Relaxed point defects in BaRe2O6 (Pbam)

Each is one defect in a periodic cell, named by the atoms that it adds and removes. Nearby atoms may have rearranged, and its site needn't be the most stable one. Unless it was free, the lattice is the bulk crystal's, which may come from another functional.

One O vacancy (Ba8O47Re16), relaxed in r2SCAN:
71
Lattice="-6.0416 0 7.6348 -6.0416 0 -7.6348 0 -10.458 0" pbc="T T T"
O -7.137 -5.122 -5.799
Re -5.466 -3.327 -5.789
O -7.411 -7.734 -5.737
Re -5.918 -6.561 -5.687
O -4.565 -5.067 -5.713
O -7.114 -2.361 -5.75
Ba -8.846 -4.362 -3.902
O -8.882 -8.9 -3.816
O -5.928 -6.609 -3.828
O -5.705 -3.483 -3.814
O -3.147 -1.642 -3.814
O -8.801 -1.455 -3.837
Ba -6.005 -0.619 -3.746
O -10.25 -10.419 -1.983
Re -2.926 -8.897 -1.96
O -10.471 -7.793 -1.988
O -4.429 -7.793 -1.95
Re -5.93 -6.686 -1.961
O -4.198 -10.41 -1.853
O -1.645 -10.419 -1.948
Re -8.968 -8.902 -1.945
O -7.445 -7.795 -1.898
O -7.208 -5.161 -1.948
O -4.654 -5.176 -1.854
Re -5.92 -3.641 -1.86
O -7.451 -2.559 -1.884
Re -8.98 -1.483 -1.869
Re -2.929 -1.484 -1.86
O -7.705 -10.415 -1.764
O -4.423 -2.565 -1.722
Ba -11.965 -9.638 -0.014
O -9.074 -8.889 0.001
O -2.923 -8.84 0.013
O -11.865 -6.694 0.001
O -5.931 -6.742 0.013
Ba -8.972 -5.944 -0.015
O -6.011 -3.659 0.018
O -11.672 -3.467 -0.029
O -9.262 -1.658 -0.029
O -2.839 -1.465 0.017
Ba -5.935 -9.629 0.064
Ba -2.917 -5.953 0.064
O -7.753 -10.454 1.838
Re -9.427 -1.799 1.846
O -4.125 -10.426 1.933
O -1.615 -10.358 1.879
Re -8.978 -9.02 1.948
O -10.471 -7.793 1.949
O -7.49 -7.843 1.898
O -7.238 -5.222 1.877
O -4.726 -5.157 1.932
Re -6.025 -3.645 1.864
O -7.78 -2.762 1.886
O -4.424 -2.562 1.932
Re -2.825 -1.48 1.864
O -10.326 -0.061 1.922
Re -2.88 -8.871 1.964
O -4.428 -7.792 1.967
Re -5.975 -6.711 1.964
Ba -6.047 -0.763 3.732
O -8.97 -8.972 3.807
O -6.016 -6.682 3.818
O -6.09 -3.67 3.797
Ba -8.888 -4.506 3.889
O -4.424 -2.564 5.444
O -7.455 -7.785 5.736
Re -5.929 -6.681 5.689
O -4.644 -5.167 5.651
Re -5.911 -3.642 5.766
O -7.439 -2.564 5.75
O -7.189 -5.166 5.87
